Relaxed crystal structures

Ca6GeO8 (Fm-3m), relaxed in HSE06:
{"group": "Fm-3m", "cell": {"a": 9.401}, "sites": [["Ca", "24d", 0, 0.25, 0.25], ["Ge", "4a", 0, 0, 0], ["O", "8c", 0.25, 0.25, 0.25], ["O", "24e", 0.2087, 0, 0]]}

Ca6SiO8 (Fm-3m), relaxed in HSE06:
{"group": "Fm-3m", "cell": {"a": 9.323}, "sites": [["Ca", "24d", 0, 0.25, 0.25], ["Si", "4a", 0, 0, 0], ["O", "8c", 0.25, 0.25, 0.25], ["O", "24e", 0.2003, 0, 0]]}

Ca3MgO4 (Pm-3m), relaxed in HSE06:
{"group": "Pm-3m", "cell": {"a": 4.685}, "sites": [["Mg", "1a", 0, 0, 0], ["Ca", "3c", 0, 0.5, 0.5], ["O", "1b", 0.5, 0.5, 0.5], ["O", "3d", 0.5, 0, 0]]}
